Relaxed surfaces of HfMoN (P4/nmm)

Miller indices refer to the conventional cell with roughly a = 3.2 Å, c = 7.8 Å. A slab's termination, or an adsorbate's site, needn't be the most stable one. Unless it was free, the lattice is the bulk crystal's, which may come from another functional.

A (001) slab with N added as an adsorbate (8 Hf, 8 Mo and 9 N atoms), relaxed in RPBE with the first 12 atoms held:
25
Lattice="6.4297 0 0 0 6.4297 0 0 0 20.7834" pbc="T T F"
N 0.804 0.804 6.214
N 4.019 0.804 6.214
N 0.804 4.019 6.214
N 4.019 4.019 6.214
Hf 2.411 2.411 6.523
Hf 5.626 2.411 6.523
Hf 2.411 5.626 6.523
Hf 5.626 5.626 6.523
Mo 0.804 0.804 8.471
Mo 4.019 0.804 8.471
Mo 0.804 4.019 8.471
Mo 4.019 4.019 8.471
Mo 2.385 2.411 9.834
Mo 5.636 2.411 9.791
Mo 2.415 5.626 9.812
Mo 5.616 5.626 9.779
Hf 4.048 0.777 11.725
Hf 4.048 4.046 11.725
Hf 0.797 0.811 11.888
N 5.489 2.411 11.95
Hf 0.797 4.012 11.888
N 5.647 5.626 12.041
N 2.571 2.411 12.113
N 2.397 5.626 12.087
N 1.495 2.411 13.093

A (001) slab with N added as an adsorbate (8 Hf, 8 Mo and 9 N atoms), relaxed in RPBE with the first 12 atoms held:
25
Lattice="6.4297 0 0 0 6.4297 0 0 0 20.7834" pbc="T T F"
N 0.804 0.804 6.214
N 4.019 0.804 6.214
N 0.804 4.019 6.214
N 4.019 4.019 6.214
Hf 2.411 2.411 6.523
Hf 5.626 2.411 6.523
Hf 2.411 5.626 6.523
Hf 5.626 5.626 6.523
Mo 0.804 0.804 8.471
Mo 4.019 0.804 8.471
Mo 0.804 4.019 8.471
Mo 4.019 4.019 8.471
Mo 2.395 2.395 9.788
Mo 5.627 2.412 9.808
Mo 2.412 5.627 9.808
Mo 5.625 5.625 9.804
Hf 4.086 4.086 11.696
Hf 4.026 0.801 11.833
Hf 0.801 4.026 11.833
Hf 0.788 0.788 11.878
N 2.553 2.553 11.893
N 5.601 2.435 12.039
N 2.435 5.601 12.039
N 5.672 5.672 12.094
N 2.027 2.027 13.096

A (110) slab (10 Hf, 10 Mo and 10 N atoms), relaxed in r2SCAN:
30
Lattice="4.4946 0 0 0 7.807 0 0 0 23.9893" pbc="T T F"
N 2.247 1.036 7.458
N 0 6.771 7.458
Hf 0 1.135 7.602
Mo 2.247 3.22 7.59
Mo 0 4.587 7.59
Hf 2.247 6.672 7.602
N 0 1.007 9.722
Mo 0 3.237 9.72
Mo 2.247 4.57 9.72
N 2.247 6.8 9.722
Hf 2.247 1.282 9.792
Hf 0 6.525 9.792
N 2.247 0.999 11.995
Hf 0 1.239 11.995
Mo 2.247 3.232 11.995
Mo 0 4.575 11.995
Hf 2.247 6.568 11.995
N 0 6.808 11.995
Hf 2.247 1.282 14.198
Hf 0 6.525 14.198
N 0 1.007 14.267
Mo 0 3.237 14.269
Mo 2.247 4.57 14.269
N 2.247 6.8 14.267
Hf 0 1.135 16.388
Mo 2.247 3.22 16.399
Mo 0 4.587 16.399
Hf 2.247 6.672 16.388
N 2.247 1.036 16.531
N 0 6.771 16.531

A (211) slab (16 Hf, 16 Mo and 16 N atoms), relaxed in r2SCAN:
48
Lattice="7.1067 0 0 -2.8427 7.9354 0 0 0 25.9304" pbc="T T F"
Hf 3.318 1.807 7.697
Mo 5.297 4.137 8.022
N 0.487 7.71 7.966
N 5.324 1.936 8.219
Mo 0.276 5.586 8.363
Hf 2.506 7.714 8.766
Hf 0.277 2.244 8.993
Mo 2.476 4.41 9.204
N 0.313 0.087 9.341
N 2.501 2.175 9.578
Mo 4.601 5.85 9.671
Hf -0.429 7.883 10.015
Hf 4.616 2.6 10.339
Mo -0.349 4.641 10.616
N 4.624 0.314 10.693
N -0.347 2.45 11.035
Mo 1.781 6.06 11.084
Hf 6.751 0.228 11.524
Hf 1.787 2.8 11.681
Mo 3.91 4.897 12.02
N 1.774 0.592 12.088
N 3.918 2.702 12.433
Mo -1.063 6.349 12.506
Hf 3.896 0.488 12.839
Hf -1.054 3.076 13.091
Mo 1.063 5.15 13.425
N 6.031 0.862 13.497
N 1.068 2.972 13.842
Mo 3.197 6.603 13.911
Hf 1.056 0.764 14.25
Hf 3.198 3.336 14.407
Mo -1.781 5.439 14.847
N 3.19 1.114 14.896
N 5.325 3.25 15.237
Mo 0.349 6.858 15.314
Hf 5.333 0.964 15.592
Hf 0.429 3.616 15.915
Mo 2.506 5.65 16.259
N 0.342 1.39 16.352
N 2.529 3.477 16.59
Mo -2.476 7.09 16.726
Hf 2.565 1.32 16.937
Hf 4.6 3.785 17.165
Mo -0.276 5.914 17.567
N 4.625 1.628 17.711
Mo 1.81 7.362 17.909
N -0.487 3.79 17.964
Hf -0.475 1.757 18.234

A (210) slab (16 Hf, 16 Mo and 16 N atoms), relaxed in r2SCAN:
48
Lattice="7.1067 0 0 0 7.807 0 0 0 25.66" pbc="T T F"
N 1.228 6.742 7.542
Hf 1.249 1.006 7.617
Mo 1.131 4.595 7.649
N 3.217 1.013 8.196
Mo 3.11 3.281 8.269
Hf 3.217 6.563 8.364
N 5.304 6.761 8.93
Hf 5.246 1.11 9.011
Mo 5.318 4.573 8.965
N 0.356 0.992 9.542
Mo 0.352 3.208 9.57
Hf 0.304 6.536 9.59
Mo 2.465 4.572 10.335
Hf 2.478 1.272 10.396
N 2.497 6.789 10.351
N 4.626 1.007 11.041
Mo 4.641 3.245 11.011
Hf 4.622 6.527 11.134
Hf 6.759 1.223 11.744
Mo 6.755 4.572 11.758
N 6.751 6.788 11.755
N 1.781 0.999 12.475
Mo 1.773 3.229 12.475
Hf 1.763 6.555 12.486
Hf 3.922 1.252 13.174
Mo 3.912 4.578 13.185
N 3.905 6.808 13.185
N 6.041 1.019 13.905
Mo 6.037 3.236 13.902
Hf 6.033 6.584 13.916
Hf 1.063 1.28 14.526
Mo 1.045 4.562 14.649
N 1.059 6.8 14.619
N 3.188 1.018 15.309
Mo 3.22 3.235 15.325
Hf 3.207 6.535 15.264
Hf 5.382 1.271 16.07
Mo 5.334 4.599 16.09
N 5.33 6.815 16.118
Hf 0.439 6.697 16.649
N 0.381 1.046 16.73
Mo 0.367 3.235 16.695
Hf 2.468 1.244 17.296
Mo 2.576 4.526 17.391
N 2.469 6.794 17.464
Mo 4.554 3.212 18.011
Hf 4.436 6.801 18.043
N 4.457 1.065 18.118

A (322) slab (24 Hf, 24 Mo and 24 N atoms), relaxed in r2SCAN:
72
Lattice="8.4292 0 0 3.595 10.8806 0 0 0 25.3347" pbc="T T F"
N 9.815 8.813 7.623
Hf 10.125 10.792 8.039
Mo 5.15 2.689 8.075
Mo 4.668 5.104 8.138
Hf 3.214 8.095 8.094
N 7.19 2.067 8.324
N 3.724 10.188 8.395
Mo 6.295 6.913 8.82
Hf 7.635 4.186 8.875
Hf 0.743 1.4 8.959
Mo 5.702 9.525 8.957
N 8.338 6.241 9.182
N 1.219 3.516 9.252
Hf 8.798 8.39 9.435
Mo 3.897 0.354 9.589
Mo 3.244 2.871 9.72
Hf 1.955 5.53 9.721
N 9.588 10.523 10.035
N 10.886 7.777 10.051
Hf 6.325 1.853 10.509
Mo 5.148 4.546 10.464
Mo 4.496 7.089 10.568
Hf 3.279 9.835 10.656
N 7.207 3.887 10.942
N 8.46 1.156 10.955
Mo 6.356 8.826 11.266
Mo 2.106 0.482 11.436
Hf 7.566 6.093 11.361
Hf 9.292 3.185 11.509
N 8.41 8.132 11.735
N 9.662 5.396 11.777
Mo 3.934 2.183 12.162
Hf 8.774 10.311 12.151
Mo 3.28 4.721 12.322
Hf 10.465 7.447 12.255
N 5.996 1.495 12.659
N 10.862 9.646 12.675
Mo 5.149 6.419 13.013
Hf 6.394 3.693 13.08
Hf 8.085 0.829 13.183
Mo 4.495 8.957 13.173
N 8.448 3.008 13.599
N 7.196 5.744 13.558
Hf 7.566 7.955 13.826
Mo 6.323 10.658 13.899
Hf 9.292 5.047 13.974
Mo 2.073 2.314 14.068
N 9.651 7.253 14.393
N 8.398 9.984 14.38
Hf 5.15 1.305 14.679
Mo 3.933 4.051 14.767
Hf 10.534 9.287 14.826
Mo 3.281 6.594 14.871
N 7.27 0.617 15.299
N 5.972 3.363 15.284
Hf 6.474 5.61 15.613
Mo 5.185 8.269 15.614
Mo 4.532 10.786 15.746
Hf 8.06 2.75 15.899
N 7.21 7.624 16.082
N 8.52 4.899 16.153
Mo 2.727 1.615 16.378
Hf 7.687 9.74 16.375
Mo 2.134 4.227 16.515
Hf 9.224 6.954 16.46
N 4.705 0.952 16.94
N 9.668 9.073 17.01
Hf 5.215 3.045 17.24
Mo 3.761 6.036 17.197
Hf 6.733 0.348 17.295
Mo 3.279 8.451 17.26
N 7.044 2.327 17.712

A (210) slab (32 Hf, 32 Mo and 32 N atoms), relaxed in r2SCAN:
96
Lattice="7.807 0 0 0 14.2133 0 0 0 26.3707" pbc="T T F"
N 6.756 0.869 7.544
Hf 1.02 0.85 7.63
Mo 4.578 0.942 7.65
N 1.04 5.902 8.227
N 1.032 13.109 8.222
Hf 6.77 5.887 8.317
Mo 3.206 5.979 8.342
Mo 3.279 13.192 8.301
Hf 6.591 13.101 8.381
N 6.774 3.944 8.912
Mo 4.505 4.019 8.932
N 6.789 10.986 8.908
Hf 1.211 3.929 9.023
Mo 4.585 11.027 9.039
Hf 1.165 11.045 9.058
N 0.987 1.743 9.548
Mo 3.214 1.753 9.57
Hf 6.526 1.81 9.578
N 1.049 8.946 9.624
Mo 3.246 8.924 9.668
Hf 6.678 8.989 9.729
N 6.809 6.762 10.237
Hf 1.267 6.822 10.276
Mo 4.597 6.771 10.286
N 6.796 13.84 10.354
Hf 1.279 13.858 10.425
Mo 4.579 13.86 10.352
N 1.011 4.607 11.025
Mo 3.237 4.626 11.006
Hf 6.524 4.611 11.092
N 1.013 11.722 11.072
Mo 3.239 11.725 11.064
Hf 6.534 11.732 11.149
Mo 4.571 2.482 11.746
N 6.786 2.484 11.739
Mo 4.569 9.572 11.738
Hf 1.223 2.466 11.782
Hf 1.283 9.609 11.817
N 6.808 9.595 11.765
N 1.011 7.458 12.431
Mo 3.23 7.461 12.446
N 0.997 0.359 12.508
Mo 3.227 0.36 12.503
Hf 6.553 0.363 12.483
Hf 6.584 7.464 12.463
Hf 1.249 5.324 13.151
Mo 4.579 5.334 13.168
N 6.809 5.324 13.161
Hf 1.249 12.443 13.22
Mo 4.579 12.433 13.203
N 6.809 12.443 13.209
N 0.997 3.195 13.863
Mo 3.227 3.194 13.868
Hf 6.553 3.19 13.888
N 1.011 10.308 13.94
Mo 3.23 10.306 13.925
Hf 6.584 10.302 13.908
Hf 1.223 1.088 14.589
Mo 4.571 1.071 14.625
N 6.786 1.07 14.631
Hf 1.283 8.157 14.553
Mo 4.569 8.194 14.632
N 6.808 8.172 14.605
Hf 6.534 6.034 15.222
N 1.013 6.044 15.298
Mo 3.239 6.041 15.307
N 1.011 13.16 15.346
Hf 6.524 13.155 15.279
Mo 3.237 13.14 15.364
Hf 1.279 3.908 15.946
Mo 4.579 3.907 16.018
N 6.796 3.927 16.016
Hf 1.267 10.944 16.094
Mo 4.597 10.995 16.085
N 6.809 11.005 16.133
Hf 6.678 8.777 16.642
N 1.049 8.821 16.747
Mo 3.246 8.843 16.703
Hf 6.526 1.744 16.793
N 0.987 1.81 16.823
Mo 3.214 1.801 16.801
Hf 1.165 6.721 17.313
Mo 4.585 6.74 17.332
Hf 1.211 13.838 17.348
Mo 4.505 13.748 17.439
N 6.789 6.781 17.463
N 6.774 13.823 17.459
Hf 6.591 4.666 17.99
Mo 3.206 11.788 18.029
Mo 3.279 4.574 18.07
N 1.032 4.658 18.149
N 1.04 11.865 18.144
Hf 6.77 11.88 18.054
Mo 4.578 2.612 18.721
Hf 1.02 2.704 18.741
N 6.756 2.684 18.826

A (312) slab (22 Hf, 22 Mo and 22 N atoms), relaxed in r2SCAN:
66
Lattice="9.0084 0 0 4.5233 8.9941 0 0 0 26.3227" pbc="T T F"
Hf 7.663 7.634 7.726
N 5.892 6.709 8.154
Mo 10.679 7.09 8.179
N 8.743 6.038 8.511
Hf 2.081 1.521 8.644
Mo 3.915 5.975 8.656
Mo 5.061 0.809 8.981
N 9.283 0.669 9.145
Hf 6.86 5.083 9.213
Hf 9.989 4.533 9.548
N 7.594 8.816 9.479
Mo 11.854 8.794 9.522
Mo 3.933 3.651 9.904
N 8.111 3.531 10.048
Hf 5.611 7.877 10.068
N 1.996 2.672 10.43
Mo 6.191 2.529 10.497
Hf 8.982 7.302 10.464
Mo 11.81 6.465 10.86
Hf 9.043 1.768 11.002
N 6.992 6.269 10.986
Hf 3.313 1.064 11.394
Mo 5.057 5.314 11.532
N 9.889 5.483 11.459
Mo 6.175 0.276 11.852
N 1.356 0.118 11.957
Hf 7.917 4.515 12.095
Hf 2.208 3.889 12.373
N 8.763 8.286 12.431
Mo 12.976 8.158 12.523
Mo 5.038 3.079 12.824
N 9.246 2.939 12.93
Hf 6.797 7.329 12.996
Hf 10.099 6.712 13.327
N 3.126 2.108 13.393
Mo 7.334 1.968 13.499
Mo 3.92 5.882 13.8
Hf 1.156 1.158 13.95
N 8.133 5.755 13.892
Hf 4.455 0.532 14.228
N 11.016 4.928 14.365
Mo 6.197 4.771 14.471
Mo 11.839 8.726 14.791
Hf 9.059 3.983 14.929
N 7.006 8.558 14.864
Hf 3.329 3.279 15.32
N 9.903 7.771 15.336
Mo 5.086 7.576 15.463
Mo 6.181 2.518 15.826
N 1.367 2.375 15.892
Hf 7.913 6.738 15.858
N 4.262 1.516 16.274
Hf 11.285 6.164 16.255
Mo 8.439 1.395 16.419
Hf 2.383 0.514 16.775
Mo 5.041 5.246 16.801
N 9.301 5.225 16.844
Hf 10.036 8.958 17.109
N 3.089 4.378 17.177
Mo 7.312 4.237 17.341
Hf 10.291 3.525 17.678
Mo 12.981 8.066 17.667
N 8.152 8.003 17.812
Mo 6.217 6.951 18.144
N 11.004 7.332 18.169
Hf 9.233 6.407 18.597

A (311) slab (22 Hf, 22 Mo and 22 N atoms), relaxed in r2SCAN:
66
Lattice="8.4292 0 0 3.595 9.3854 0 0 0 25.7946" pbc="T T F"
Mo 7.596 7.219 7.702
N 9.601 6.704 7.822
Hf 7.79 1.954 7.968
N 1.307 1.237 8.109
Hf 3.105 5.98 8.191
Mo 3.247 0.224 8.373
Mo 6.273 4.641 8.551
N 8.37 3.719 8.798
Hf 9.945 8.53 8.876
N 3.595 7.723 9.088
Hf 1.987 2.937 9.177
Mo 5.668 6.952 9.333
Mo 5.117 1.773 9.447
N 7.227 1.044 9.746
Hf 8.748 5.746 9.711
Hf 0.86 0.142 10.042
N 2.454 5.004 9.954
Mo 4.509 4.197 10.218
Mo 7.525 8.405 10.473
Hf 7.549 3.025 10.817
N 9.58 7.63 10.786
N 1.257 2.215 11.03
Hf 3.248 6.813 11.144
Mo 3.326 1.43 11.303
Mo 6.334 5.645 11.473
Hf 6.385 0.261 11.761
N 8.392 4.856 11.77
N 3.633 8.837 12.031
Hf 2.057 4.068 12.075
Mo 5.69 8.047 12.327
Mo 5.141 2.878 12.477
Hf 8.755 6.868 12.74
N 7.214 2.086 12.763
N 2.413 6.065 13.032
Hf 0.872 1.283 13.054
Mo 4.487 5.273 13.317
Mo 3.938 0.104 13.468
Hf 7.57 4.083 13.72
N 9.589 8.699 13.763
N 9.664 3.295 14.025
Hf 3.242 7.89 14.034
Mo 3.294 2.506 14.321
Mo 6.302 6.721 14.491
Hf 6.38 1.338 14.65
N 8.37 5.935 14.765
N 8.477 0.521 15.009
Hf 2.079 5.126 14.978
Mo 5.698 9.132 15.321
Mo 5.118 3.954 15.576
N 7.174 3.147 15.84
Hf 8.767 8.008 15.752
N 10.829 7.107 16.049
Hf 9.309 2.405 16.083
Mo 4.511 6.378 16.347
Mo 3.96 1.199 16.462
Hf 7.641 5.213 16.618
N 6.032 0.428 16.707
Hf 11.707 9.006 16.918
N 9.686 4.432 16.996
Mo 3.355 3.51 17.243
Mo 6.38 7.927 17.421
Hf 6.522 2.171 17.604
N 8.32 6.914 17.685
Hf 10.266 6.197 17.826
N 8.455 1.447 17.973
Mo 2.032 0.932 18.092

A (310) slab (22 Hf, 22 Mo and 22 N atoms), relaxed in r2SCAN:
66
Lattice="7.807 0 0 0 10.0503 0 0 0 25.0503" pbc="T T F"
N 1.041 4.644 7.556
N 6.766 9.669 7.556
Mo 3.211 4.572 7.651
Hf 6.768 4.657 7.654
Mo 4.597 9.598 7.651
Hf 1.039 9.682 7.654
Mo 3.299 1.399 8.522
N 1.025 1.468 8.509
Mo 4.508 6.424 8.522
N 6.782 6.493 8.509
Hf 6.586 1.456 8.624
Hf 1.221 6.481 8.624
N 6.821 3.541 9.444
N 0.986 8.566 9.444
Hf 1.275 3.464 9.465
Mo 4.597 3.522 9.467
Mo 3.21 8.547 9.467
Hf 6.532 8.489 9.465
Mo 4.564 0.501 10.494
N 6.787 0.505 10.517
N 1.02 5.53 10.517
Mo 3.243 5.526 10.494
Hf 1.27 0.492 10.577
Hf 6.537 5.517 10.577
N 1.02 2.515 11.51
Mo 3.236 2.514 11.522
Hf 6.581 2.533 11.543
Mo 4.571 7.539 11.522
N 6.787 7.54 11.51
Hf 1.226 7.558 11.543
Hf 1.266 4.523 12.525
Mo 4.589 4.523 12.525
N 6.826 4.523 12.525
N 0.981 9.548 12.525
Mo 3.218 9.548 12.525
Hf 6.541 9.548 12.525
Hf 1.226 1.488 13.508
Mo 4.571 1.506 13.529
N 6.787 1.505 13.54
N 1.02 6.53 13.54
Mo 3.236 6.532 13.529
Hf 6.581 6.513 13.508
N 1.02 3.515 14.533
Hf 6.537 3.528 14.473
N 6.787 8.54 14.533
Hf 1.27 8.554 14.473
Mo 3.243 3.519 14.556
Mo 4.564 8.544 14.556
N 0.986 0.479 15.607
Mo 3.21 0.498 15.583
Hf 6.532 0.556 15.585
Mo 4.597 5.523 15.583
N 6.821 5.505 15.607
Hf 1.275 5.581 15.585
Hf 1.221 2.565 16.426
Hf 6.586 7.59 16.426
Mo 4.508 2.621 16.529
N 6.782 2.552 16.541
N 1.025 7.577 16.541
Mo 3.299 7.646 16.529
Hf 6.768 4.388 17.396
Mo 3.211 4.473 17.399
Hf 1.039 9.413 17.396
Mo 4.597 9.498 17.399
N 1.041 4.402 17.494
N 6.766 9.427 17.494

A (311) slab (22 Hf, 22 Mo and 22 N atoms), relaxed in r2SCAN:
66
Lattice="8.4292 0 0 3.595 9.3854 0 0 0 26.2806" pbc="T T F"
Hf 9.099 5.806 7.694
N 2.574 5.106 7.859
Mo 4.502 4.291 8.183
Mo 7.502 8.375 8.427
N 9.616 7.635 8.496
Hf 7.802 3.007 8.64
N 1.278 2.24 8.872
Hf 3.248 6.862 8.951
Mo 3.273 1.284 9.112
Mo 6.281 5.639 9.171
N 8.441 4.873 9.471
Hf 6.421 0.118 9.582
Hf 2.133 4.002 9.796
N 3.621 8.79 9.837
Mo 5.162 2.875 10.147
Mo 5.668 8.053 10.072
N 7.203 2.081 10.459
Hf 8.748 6.87 10.529
Hf 0.84 1.235 10.771
N 2.459 6.073 10.782
Mo 4.517 5.261 11.047
Mo 3.939 0.123 11.218
Hf 7.602 4.104 11.469
N 9.597 8.717 11.526
N 1.265 3.279 11.772
Hf 3.26 7.896 11.903
Mo 3.308 2.495 12.055
Mo 6.336 6.726 12.223
Hf 6.407 1.338 12.489
N 8.411 5.941 12.508
N 8.463 0.523 12.776
Hf 2.06 5.127 12.807
Mo 5.68 9.131 13.081
Mo 5.146 3.942 13.2
N 7.197 3.165 13.504
Hf 8.766 7.946 13.473
Hf 9.253 2.349 13.792
N 10.844 7.132 13.773
Mo 4.49 6.347 14.058
Mo 3.923 1.192 14.226
Hf 7.566 5.177 14.378
N 5.965 0.409 14.509
N 9.658 4.356 14.754
Hf 11.653 8.969 14.812
Mo 3.292 3.564 15.062
Mo 6.309 7.812 15.233
Hf 6.391 2.453 15.51
N 8.367 7 15.498
N 8.457 1.606 15.822
Hf 10.507 6.203 15.751
Mo 2.069 0.813 16.134
Mo 5.158 5.02 16.209
N 7.205 4.283 16.443
Hf 8.693 9.071 16.485
Hf 9.239 3.569 16.699
N 10.814 8.2 16.81
Mo 4.544 7.434 17.11
Mo 3.958 2.404 17.168
Hf 7.578 6.211 17.329
N 5.952 1.448 17.409
Hf 7.858 0.681 17.64
N 9.639 5.438 17.784
Mo 3.324 4.699 17.854
Mo 6.324 8.782 18.098
N 8.252 7.967 18.422
Hf 10.156 7.267 18.587
